Relaxed point defects in AgCs2Cl3 (Pnma)

Each is one defect in a periodic cell, named by the atoms that it adds and removes. Nearby atoms may have rearranged, and its site needn't be the most stable one. Unless it was free, the lattice is the bulk crystal's, which may come from another functional.

One Ag vacancy (Ag11Cl36Cs24, net moment 0.5 μB), relaxed in r2SCAN+rVV10:
71
Lattice="13.0901 0 0 13.0901 13.5283 0 13.0901 0 13.6865" pbc="T T T"
Cs 8.866 1.127 0.222
Cs 8.779 5.634 0.274
Cs 21.87 10.149 0.274
Cl 1.679 1.127 0.538
Cl 14.898 5.701 0.679
Cl 14.898 10.082 0.679
Cl 6.037 1.127 1.894
Cl 18.871 5.71 1.954
Cl 18.871 10.073 1.954
Cs 13.003 3.334 2.345
Cs 26.093 12.448 2.345
Cs 12.891 7.891 2.376
Ag 16.404 5.665 2.739
Ag 16.404 10.118 2.739
Cl 9.52 3.39 2.892
Cl 22.554 7.891 2.92
Cl 22.61 12.393 2.892
Cl 16.041 3.52 3.929
Cl 16.03 7.891 3.926
Cl 16.041 12.263 3.929
Ag 9.826 1.127 4.1
Ag 9.874 5.626 4.123
Ag 22.964 10.156 4.123
Cs 19.441 3.339 4.413
Cs 19.441 12.444 4.413
Cs 19.475 7.891 4.529
Cl 12.286 1.127 4.921
Cl 12.33 5.638 4.918
Cl 25.42 10.144 4.918
Cl 8.344 1.127 6.179
Cl 21.434 5.613 6.173
Cl 21.434 10.17 6.173
Cs 15.393 1.127 6.393
Cs 15.348 5.63 6.591
Cs 28.438 10.153 6.591
Cs 10.843 3.372 7.106
Cs 23.925 7.891 7.097
Cs 23.933 12.411 7.106
Cl 17.839 3.374 7.512
Cl 17.824 7.891 7.541
Cl 30.93 12.409 7.512
Cl 13.882 3.357 8.732
Cl 26.972 12.426 8.732
Cl 26.94 7.891 8.792
Cs 19.787 1.127 9.226
Cs 19.799 5.623 9.21
Cs 19.799 10.16 9.21
Ag 16.327 3.347 9.574
Ag 29.396 7.891 9.607
Ag 29.417 12.436 9.574
Cl 23.256 5.637 9.722
Cl 23.256 10.146 9.722
Cl 23.208 1.127 9.752
Cl 16.718 1.127 10.819
Cl 16.702 5.614 10.796
Cl 29.792 10.169 10.796
Ag 22.817 3.396 10.97
Ag 22.88 7.891 10.951
Ag 22.817 12.387 10.97
Cs 13.233 1.127 11.29
Cs 26.362 5.614 11.314
Cs 26.362 10.169 11.314
Cl 20.421 7.891 11.736
Cl 20.367 3.399 11.764
Cl 33.457 12.384 11.764
Cl 24.373 3.435 12.996
Cl 24.386 7.891 13.012
Cl 37.463 12.348 12.996
Cs 30.5 7.891 13.383
Cs 17.34 3.254 13.632
Cs 30.43 12.529 13.632
